Relaxed point defects in Ag2CdGeS4 (Pmn21)

Each is one defect in a periodic cell, named by the atoms that it adds and removes. Nearby atoms may have rearranged, and its site needn't be the most stable one. Unless it was free, the lattice is the bulk crystal's, which may come from another functional.

Pd in place of one Ag atom (Ag11Cd6Ge6PdS24, charge +1), loosely relaxed in r2SCAN+rVV10:
48
Lattice="0 7.058 -6.6305 7.7282 0 -6.6305 -7.7282 -7.058 -6.6305" pbc="T T T"
S 0.026 -0.825 -17.323
Ge 0.033 1.273 -16.588
S -0.094 1.369 -14.336
S -3.942 0.646 -14.18
S 3.756 0.827 -14.076
S -2.08 -2.392 -13.97
S 5.737 4.7 -13.963
S 1.982 -2.365 -13.909
Ag -2.346 2.307 -13.463
Ag -1.774 -4.857 -13.193
Ge -3.913 -1.404 -13.19
Cd -0.103 -0.926 -13.247
Ag 1.946 2.372 -13.141
S 3.819 5.688 -11.066
S -3.905 -1.33 -10.983
S 3.853 -1.302 -11.017
S 1.796 -4.75 -10.835
S -1.79 2.316 -10.826
S -1.775 -4.678 -10.685
S 0.017 -0.861 -10.718
S 1.8 2.341 -10.643
S 5.974 2.388 -10.583
Cd -3.826 -6.086 -10.187
Cd -3.864 1.037 -10.026
Cd 3.888 1.003 -9.994
Ge -0.023 1.228 -9.975
Ag 1.846 -2.421 -9.901
Ag -5.895 -2.366 -9.761
Ag -1.864 -2.269 -9.805
Ag 1.757 4.749 -9.843
Ag 5.864 4.837 -9.83
S -7.366 -5.601 -7.696
S -0.114 1.317 -7.744
S 2.079 -2.302 -7.402
S 4.009 0.846 -7.422
S -2.082 -2.336 -7.32
S 1.993 4.66 -7.336
Pd -5.255 -4.649 -7.096
Ge 3.912 -1.255 -6.661
Ag 2.004 2.181 -6.678
Ge -3.892 -1.22 -6.601
Cd 0.042 -0.947 -6.62
Cd 0.023 6.158 -6.612
Ag -2.133 2.27 -6.438
S 1.85 2.371 -4.168
S -0.055 -0.805 -4.052
Ge 0.094 1.29 -3.343
Ag -1.906 -2.404 -3.202

Pd in place of one Ag atom (Ag11Cd6Ge6PdS24, charge +3), loosely relaxed in r2SCAN+rVV10:
48
Lattice="0 7.058 -6.6305 7.7282 0 -6.6305 -7.7282 -7.058 -6.6305" pbc="T T T"
S 0.328 -0.689 -17.58
Ag -1.576 -1.944 -16.508
Ge -0.644 0.866 -16.446
S 0.142 1.343 -14.485
S 1.76 -2.406 -14.029
S -2.107 -2.285 -14.044
S -3.983 0.831 -13.928
S 5.603 4.59 -13.89
Ag -1.901 2.169 -13.253
Ag -1.761 -4.673 -13.209
Ge -3.969 -1.308 -13.244
Cd -0.16 -0.845 -13.21
Ag 2.289 2.342 -13.111
S 2.727 -3.954 -11.291
S 3.833 -2.143 -11.173
S -3.946 -1.297 -11.01
S 3.856 5.63 -10.933
S -1.605 2.352 -10.78
S -2.019 -4.77 -10.701
S 0.014 -0.871 -10.711
S 1.859 2.326 -10.65
S 5.948 2.555 -10.654
Cd -3.642 1.045 -10.092
Ag -1.916 -2.344 -9.955
Cd -4.117 -6.19 -9.911
Ge 0.068 1.204 -9.913
Ag 1.642 4.813 -9.918
Ag -5.896 -2.457 -9.848
Ag 1.911 -1.862 -9.56
Cd 3.944 1.463 -9.618
S -7.508 -5.683 -7.784
S -0.096 1.318 -7.705
S -2.116 -2.487 -7.474
S -3.995 0.622 -7.506
S 2.001 4.658 -7.407
S 2.003 -2.335 -7.214
S 4.022 0.826 -7.228
Cd -0.085 6.051 -6.88
Pd -5.624 -4.641 -6.775
Ge -3.984 -1.493 -6.814
Cd -0.158 -0.984 -6.694
Ag 2.013 2.235 -6.702
Ge 3.861 -1.283 -6.528
Ag -2.24 2.121 -6.469
S 1.773 2.321 -4.2
S -0.22 -0.772 -4.133
Ge -0.028 1.318 -3.4
Ag -1.741 -2.406 -3.056

Pd in place of one Ag atom (Ag11Cd6Ge6PdS24, charge -1), loosely relaxed in r2SCAN+rVV10:
48
Lattice="0 7.058 -6.6305 7.7282 0 -6.6305 -7.7282 -7.058 -6.6305" pbc="T T T"
S 0.006 -0.812 -17.386
Ge 0.013 1.276 -16.599
S -0.058 1.324 -14.36
S -3.977 0.844 -14.084
S -2.033 -2.381 -13.995
S 5.736 4.756 -13.98
S 2.095 -2.478 -13.94
Cd 0.068 -1.011 -13.395
Ge -3.844 -1.228 -13.316
Ag -1.929 -4.819 -13.194
Ag -2.145 2.285 -13.159
Ag 2.008 2.282 -13.203
S -3.902 -1.321 -11.077
S 3.845 -1.304 -11.072
S 3.836 5.744 -11.075
S 1.778 -4.673 -10.756
S -0.025 -0.817 -10.808
S -1.82 -4.705 -10.698
S -1.811 2.371 -10.68
S 1.799 2.359 -10.702
S 5.93 2.381 -10.706
Cd -3.919 0.998 -10.088
Cd -3.857 -6.079 -9.987
Cd 3.885 0.993 -10.048
Ge -0.008 1.244 -9.995
Ag -1.883 -2.28 -9.865
Ag 1.785 -2.289 -9.878
Ag 1.781 4.779 -9.855
Ag -5.925 -2.306 -9.793
Ag 5.861 4.806 -9.845
S 0.016 1.322 -7.766
S -7.551 -5.62 -7.728
S -3.867 0.826 -7.498
S 3.888 0.836 -7.481
S -2.041 -2.348 -7.372
S 2.091 -2.349 -7.39
S 2.06 4.708 -7.376
Ge -3.877 -1.25 -6.684
Ge 3.893 -1.23 -6.671
Cd 0.016 -0.972 -6.719
Cd 0.084 6.212 -6.685
Ag -2.018 2.312 -6.567
Ag 2.054 2.308 -6.554
Pd -5.58 -4.763 -6.449
S -0.018 -0.809 -4.165
S 1.81 2.355 -4.079
Ge 0.005 1.261 -3.316
Ag -1.867 -2.259 -3.21

Pd in place of one Ag atom (Ag11Cd6Ge6PdS24, atomic moments summing to 0.8 μB), relaxed in r2SCAN+rVV10:
48
Lattice="0 7.058 -6.6305 7.7282 0 -6.6305 -7.7282 -7.058 -6.6305" pbc="T T T"
S 0.003 -0.83 -17.357
Ge 0.028 1.267 -16.608
S -0.072 1.376 -14.37
S -3.903 0.691 -14.139
S 3.817 0.845 -14.104
S -2.049 -2.419 -13.968
S 5.731 4.718 -13.975
S 2.012 -2.344 -13.944
Cd -0.056 -0.926 -13.321
Ag -1.826 -4.879 -13.185
Ge -3.876 -1.355 -13.246
Ag -2.267 2.309 -13.241
Ag 1.973 2.32 -13.165
S 3.843 -1.303 -11.05
S 3.825 5.699 -11.07
S -3.882 -1.335 -11.022
S 1.788 -4.746 -10.866
S 0.007 -0.841 -10.764
S -1.797 -4.702 -10.693
S 1.804 2.349 -10.669
S -1.794 2.352 -10.732
S 5.958 2.373 -10.634
Cd -3.844 -6.098 -10.082
Cd -3.889 1.014 -10.056
Cd 3.885 0.991 -10.012
Ge -0.008 1.23 -9.98
Ag 1.818 -2.409 -9.913
Ag -5.899 -2.329 -9.808
Ag -1.846 -2.294 -9.835
Ag 1.776 4.76 -9.822
Ag 5.856 4.813 -9.818
S -0.043 1.313 -7.751
S -7.445 -5.633 -7.723
S 2.082 -2.334 -7.409
S 3.955 0.828 -7.447
S -2.071 -2.334 -7.346
S 2.016 4.664 -7.334
Pd -5.313 -4.648 -6.914
Ge 3.896 -1.255 -6.666
Cd 0.024 -0.97 -6.676
Cd 0.03 6.176 -6.653
Ge -3.883 -1.214 -6.647
Ag 2.037 2.223 -6.612
Ag -2.057 2.29 -6.493
S -0.019 -0.811 -4.11
S 1.84 2.356 -4.122
Ge 0.061 1.27 -3.333
Ag -1.882 -2.31 -3.21

Pd in place of one Ag atom (Ag11Cd6Ge6PdS24, charge +2, atomic moments summing to 0.8 μB), loosely relaxed in r2SCAN+rVV10:
48
Lattice="0 7.058 -6.6305 7.7282 0 -6.6305 -7.7282 -7.058 -6.6305" pbc="T T T"
S 0.333 -0.631 -17.631
Ag -1.522 -1.952 -16.512
Ge -0.608 0.921 -16.477
S 0.182 1.38 -14.517
S 1.837 -2.404 -14.125
S -2.052 -2.288 -14.053
S -3.947 0.864 -13.983
S 5.592 4.548 -13.9
Ge -3.903 -1.241 -13.293
Cd -0.042 -0.87 -13.293
Ag -1.757 -4.659 -13.198
Ag -1.884 2.146 -13.238
Ag 2.32 2.273 -13.121
S 2.622 -3.925 -11.115
S 3.703 -2.061 -11.114
S -3.893 -1.227 -11.052
S 3.895 5.637 -10.918
S 0.003 -0.848 -10.771
S -1.615 2.38 -10.77
S -2.047 -4.756 -10.701
S 1.873 2.314 -10.653
S 5.926 2.537 -10.632
Cd -3.713 1.129 -10.08
Ag -5.865 -2.406 -9.968
Cd -4.152 -6.18 -9.902
Ag -1.913 -2.313 -9.939
Ge 0.058 1.212 -9.94
Ag 1.646 4.825 -9.928
Cd 3.936 1.358 -9.634
Ag 1.684 -1.969 -9.448
S -7.557 -5.742 -7.754
S -0.063 1.303 -7.727
S -2.095 -2.508 -7.457
S -3.917 0.595 -7.479
S 2.062 4.666 -7.412
S 4.027 0.784 -7.231
S 1.992 -2.376 -7.124
Cd -0.083 5.997 -6.943
Ge -3.974 -1.525 -6.78
Pd -5.685 -4.648 -6.668
Cd -0.165 -0.987 -6.688
Ag 2.04 2.24 -6.713
Ge 3.865 -1.313 -6.513
Ag -2.197 2.095 -6.449
S 1.732 2.312 -4.207
S -0.239 -0.77 -4.136
Ge -0.053 1.308 -3.351
Ag -1.828 -2.353 -3.085
